Relaxed structures from a DFT study of tBuOH adsorbed on bare Ge(100), with buckled dimers (p(2×2))

They can include metastable forms and reference structures, such as a clean host or a free molecule. Learned potentials proposed many of the starting structures, and made any amorphous part.

A slab (C4Ge56H26O), relaxed in r2SCAN+rVV10 with the first 32 atoms held:
87
Lattice="11.3135 0 0 0 11.3135 0 0 0 31" pbc="T T F"
H 3.683 0.842 5.007
H 9.322 0.855 5
H 4.815 1.974 5.007
H 10.459 1.992 5
H 0.855 3.665 5
H 6.498 3.683 5.007
H 1.992 4.802 5
H 7.63 4.815 5.007
H 3.665 6.511 5
H 9.34 6.498 5.007
H 4.802 7.649 5
H 10.472 7.63 5.007
H 0.842 9.34 5.007
H 6.511 9.322 5
H 1.974 10.472 5.007
H 7.649 10.459 5
Ge 2.828 0 5.938
Ge 8.485 0 5.938
Ge 0 2.828 5.938
Ge 5.657 2.828 5.938
Ge 2.828 5.657 5.938
Ge 8.485 5.657 5.938
Ge 0 8.485 5.938
Ge 5.657 8.485 5.938
Ge 1.414 1.414 7.353
Ge 7.071 1.414 7.353
Ge 4.243 4.243 7.353
Ge 9.899 4.243 7.353
Ge 1.414 7.071 7.353
Ge 7.071 7.071 7.353
Ge 4.243 9.899 7.353
Ge 9.899 9.899 7.353
Ge 11.304 0.011 8.761
Ge 8.533 2.789 8.757
Ge 2.783 2.872 8.76
Ge 0.001 5.652 8.762
Ge 5.648 5.668 8.761
Ge 2.876 8.445 8.759
Ge 8.442 8.526 8.765
Ge 5.667 11.291 8.754
Ge 4.218 1.416 10.062
Ge 7.101 4.227 10.076
Ge 9.866 7.082 10.096
Ge 1.436 9.877 10.08
Ge 9.922 1.399 10.262
Ge 1.387 4.269 10.259
Ge 4.268 7.06 10.263
Ge 7.05 9.917 10.268
Ge 5.661 2.803 11.412
Ge 2.815 0.01 11.475
Ge 8.451 5.68 11.494
Ge 0.006 8.48 11.46
Ge 8.48 0.013 11.716
Ge 11.296 2.853 11.726
Ge 2.827 5.664 11.704
Ge 5.657 8.49 11.74
Ge 4.264 4.081 12.937
Ge 7.101 1.59 13.047
Ge 9.891 9.77 13.034
Ge 1.561 1.48 13.068
Ge 9.719 4.224 13.071
Ge 7.212 7.102 13.094
Ge 1.449 7.223 13.062
Ge 4.085 9.884 13.067
Ge 4.963 0.716 13.829
Ge 10.611 6.363 13.828
Ge 0.705 10.644 13.853
Ge 6.269 5.013 14.028
Ge 3.303 2.44 14.605
Ge 8.955 8.076 14.643
Ge 8.042 3.259 14.697
Ge 2.384 8.935 14.67
H 4.389 4.751 15.708
O 5.116 5.4 15.761
H 6.494 7.422 16.646
H 7.541 5.991 16.66
C 5.486 5.595 17.189
C 6.707 6.485 17.163
H 6.603 3.748 17.288
H 4.072 7.221 17.33
H 4.891 3.588 17.732
C 5.77 4.235 17.799
H 3.406 5.64 17.78
C 4.292 6.277 17.832
H 7.016 6.715 18.183
H 6.027 4.35 18.853
H 4.502 6.477 18.884

A slab (C4Ge56H26O), relaxed in r2SCAN+rVV10 with the first 32 atoms held:
87
Lattice="11.3135 0 0 0 11.3135 0 0 0 31" pbc="T T F"
H 3.683 0.842 5.007
H 9.322 0.855 5
H 4.815 1.974 5.007
H 10.459 1.992 5
H 0.855 3.665 5
H 6.498 3.683 5.007
H 1.992 4.802 5
H 7.63 4.815 5.007
H 3.665 6.511 5
H 9.34 6.498 5.007
H 4.802 7.649 5
H 10.472 7.63 5.007
H 0.842 9.34 5.007
H 6.511 9.322 5
H 1.974 10.472 5.007
H 7.649 10.459 5
Ge 2.828 0 5.938
Ge 8.485 0 5.938
Ge 0 2.828 5.938
Ge 5.657 2.828 5.938
Ge 2.828 5.657 5.938
Ge 8.485 5.657 5.938
Ge 0 8.485 5.938
Ge 5.657 8.485 5.938
Ge 1.414 1.414 7.353
Ge 7.071 1.414 7.353
Ge 4.243 4.243 7.353
Ge 9.899 4.243 7.353
Ge 1.414 7.071 7.353
Ge 7.071 7.071 7.353
Ge 4.243 9.899 7.353
Ge 9.899 9.899 7.353
Ge 11.305 0.01 8.762
Ge 8.535 2.787 8.757
Ge 2.781 2.872 8.761
Ge 0.002 5.652 8.761
Ge 5.649 5.667 8.76
Ge 2.875 8.446 8.759
Ge 8.441 8.526 8.766
Ge 5.666 11.293 8.753
Ge 4.217 1.415 10.064
Ge 7.102 4.226 10.074
Ge 9.867 7.082 10.096
Ge 1.437 9.878 10.083
Ge 9.921 1.396 10.264
Ge 1.383 4.268 10.261
Ge 4.266 7.058 10.261
Ge 7.048 9.92 10.267
Ge 5.662 2.804 11.409
Ge 2.816 0.01 11.481
Ge 8.454 5.676 11.492
Ge 0.004 8.48 11.461
Ge 8.476 0.013 11.719
Ge 11.292 2.851 11.732
Ge 2.826 5.661 11.702
Ge 5.653 8.491 11.735
Ge 4.268 4.082 12.932
Ge 7.092 1.589 13.047
Ge 9.889 9.769 13.036
Ge 1.562 1.484 13.076
Ge 9.704 4.209 13.082
Ge 7.215 7.108 13.079
Ge 1.441 7.214 13.057
Ge 4.079 9.872 13.073
Ge 4.958 0.705 13.826
Ge 10.606 6.347 13.821
Ge 0.702 10.648 13.854
Ge 6.259 5.036 14.021
Ge 3.314 2.442 14.605
Ge 8.96 8.062 14.637
Ge 8.014 3.261 14.714
Ge 2.368 8.928 14.666
O 5.053 5.45 15.712
H 4.474 4.668 15.787
H 6.635 7.51 16.256
H 4.922 7.989 16.302
C 5.71 7.451 16.833
H 7.329 5.262 17.149
C 5.306 6.012 17.067
H 3.208 6.466 17.276
C 6.405 5.203 17.727
H 6.12 4.152 17.816
C 3.983 5.907 17.803
H 5.882 7.941 17.792
H 3.669 4.864 17.9
H 6.601 5.593 18.728
H 4.087 6.32 18.807

A slab (C4Ge56H26O), relaxed in r2SCAN+rVV10 with the first 32 atoms held:
87
Lattice="11.3135 0 0 0 11.3135 0 0 0 31" pbc="T T F"
H 3.683 0.842 5.007
H 9.322 0.855 5
H 4.815 1.974 5.007
H 10.459 1.992 5
H 0.855 3.665 5
H 6.498 3.683 5.007
H 1.992 4.802 5
H 7.63 4.815 5.007
H 3.665 6.511 5
H 9.34 6.498 5.007
H 4.802 7.649 5
H 10.472 7.63 5.007
H 0.842 9.34 5.007
H 6.511 9.322 5
H 1.974 10.472 5.007
H 7.649 10.459 5
Ge 2.828 0 5.938
Ge 8.485 0 5.938
Ge 0 2.828 5.938
Ge 5.657 2.828 5.938
Ge 2.828 5.657 5.938
Ge 8.485 5.657 5.938
Ge 0 8.485 5.938
Ge 5.657 8.485 5.938
Ge 1.414 1.414 7.353
Ge 7.071 1.414 7.353
Ge 4.243 4.243 7.353
Ge 9.899 4.243 7.353
Ge 1.414 7.071 7.353
Ge 7.071 7.071 7.353
Ge 4.243 9.899 7.353
Ge 9.899 9.899 7.353
Ge 11.307 0.009 8.761
Ge 8.534 2.785 8.758
Ge 2.783 2.87 8.763
Ge 0.007 5.643 8.758
Ge 5.648 5.668 8.761
Ge 2.873 8.445 8.759
Ge 8.439 8.527 8.762
Ge 5.664 11.305 8.759
Ge 4.214 1.425 10.083
Ge 7.097 4.222 10.074
Ge 9.878 7.084 10.077
Ge 1.441 9.881 10.082
Ge 9.925 1.398 10.263
Ge 1.39 4.263 10.265
Ge 4.262 7.054 10.262
Ge 7.044 9.921 10.263
Ge 5.658 2.829 11.447
Ge 11.307 8.482 11.443
Ge 2.812 0.017 11.482
Ge 8.478 5.658 11.474
Ge 8.489 0 11.71
Ge 0.001 2.831 11.735
Ge 2.814 5.673 11.716
Ge 5.639 8.5 11.727
Ge 7.088 1.559 13.038
Ge 4.228 4.112 13.025
Ge 9.91 9.748 13.001
Ge 1.573 1.443 13.063
Ge 9.739 4.213 13.072
Ge 7.228 7.133 13.064
Ge 1.429 7.24 13.056
Ge 4.053 9.859 13.076
Ge 4.948 0.687 13.817
Ge 6.352 4.994 13.838
Ge 10.603 6.365 13.835
Ge 0.63 10.691 14.037
Ge 3.306 2.41 14.627
Ge 8.01 3.272 14.647
Ge 8.944 8.084 14.644
Ge 2.369 8.909 14.712
H 10.023 0.037 15.615
O 10.941 11.148 15.848
H 0.635 2.341 15.927
H 10.242 2.382 16.428
H 2.106 0.417 16.606
C 11.252 2.091 16.729
C 0.006 0.614 17.062
C 1.407 0.16 17.405
H 0.212 2.679 17.607
H 1.439 10.396 17.571
H 9.299 0.51 17.826
C 10.31 0.222 18.125
H 1.737 0.669 18.311
H 10.334 10.46 18.302
H 10.539 0.738 19.058

A slab (C4Ge56H26O), relaxed in r2SCAN+rVV10 with the first 32 atoms held:
87
Lattice="11.3135 0 0 0 11.3135 0 0 0 31" pbc="T T F"
H 3.683 0.842 5.007
H 9.322 0.855 5
H 4.815 1.974 5.007
H 10.459 1.992 5
H 0.855 3.665 5
H 6.498 3.683 5.007
H 1.992 4.802 5
H 7.63 4.815 5.007
H 3.665 6.511 5
H 9.34 6.498 5.007
H 4.802 7.649 5
H 10.472 7.63 5.007
H 0.842 9.34 5.007
H 6.511 9.322 5
H 1.974 10.472 5.007
H 7.649 10.459 5
Ge 2.828 0 5.938
Ge 8.485 0 5.938
Ge 0 2.828 5.938
Ge 5.657 2.828 5.938
Ge 2.828 5.657 5.938
Ge 8.485 5.657 5.938
Ge 0 8.485 5.938
Ge 5.657 8.485 5.938
Ge 1.414 1.414 7.353
Ge 7.071 1.414 7.353
Ge 4.243 4.243 7.353
Ge 9.899 4.243 7.353
Ge 1.414 7.071 7.353
Ge 7.071 7.071 7.353
Ge 4.243 9.899 7.353
Ge 9.899 9.899 7.353
Ge 11.305 0.008 8.76
Ge 8.531 2.781 8.759
Ge 2.782 2.875 8.759
Ge 0.01 5.65 8.758
Ge 5.651 5.663 8.761
Ge 2.874 8.438 8.759
Ge 8.438 8.532 8.76
Ge 5.663 11.308 8.761
Ge 4.223 1.446 10.083
Ge 7.101 4.22 10.08
Ge 9.883 7.1 10.074
Ge 1.442 9.88 10.077
Ge 9.918 1.388 10.264
Ge 1.388 4.262 10.262
Ge 4.262 7.045 10.261
Ge 7.044 9.921 10.262
Ge 2.829 0.006 11.464
Ge 5.66 2.837 11.474
Ge 8.496 5.664 11.457
Ge 0.003 8.493 11.464
Ge 8.476 0 11.723
Ge 11.307 2.826 11.72
Ge 2.827 5.651 11.719
Ge 5.654 8.48 11.718
Ge 7.222 7.085 13.034
Ge 1.43 7.208 13.047
Ge 4.084 9.864 13.05
Ge 1.56 1.443 13.057
Ge 7.091 1.562 13.067
Ge 4.202 4.085 13.065
Ge 9.732 4.198 13.06
Ge 9.851 9.738 13.057
Ge 4.952 0.687 13.849
Ge 10.607 6.334 13.834
Ge 0.669 10.624 13.835
Ge 6.335 4.964 13.859
Ge 2.359 8.929 14.631
Ge 3.259 2.382 14.679
Ge 8.036 3.263 14.688
Ge 8.915 8.022 14.658
H 4.828 6.919 15.61
H 5.205 9.372 15.972
H 6.416 6.539 16.321
C 5.355 6.698 16.545
H 6.789 9.087 16.709
C 5.718 9.159 16.916
H 4.937 5.784 16.972
H 3.332 8.276 17.046
C 5.186 7.864 17.526
H 5.545 9.992 17.599
O 3.801 8.009 17.85
H 6.954 7.415 18.683
C 5.884 7.559 18.841
H 5.468 6.654 19.285
H 5.74 8.383 19.54
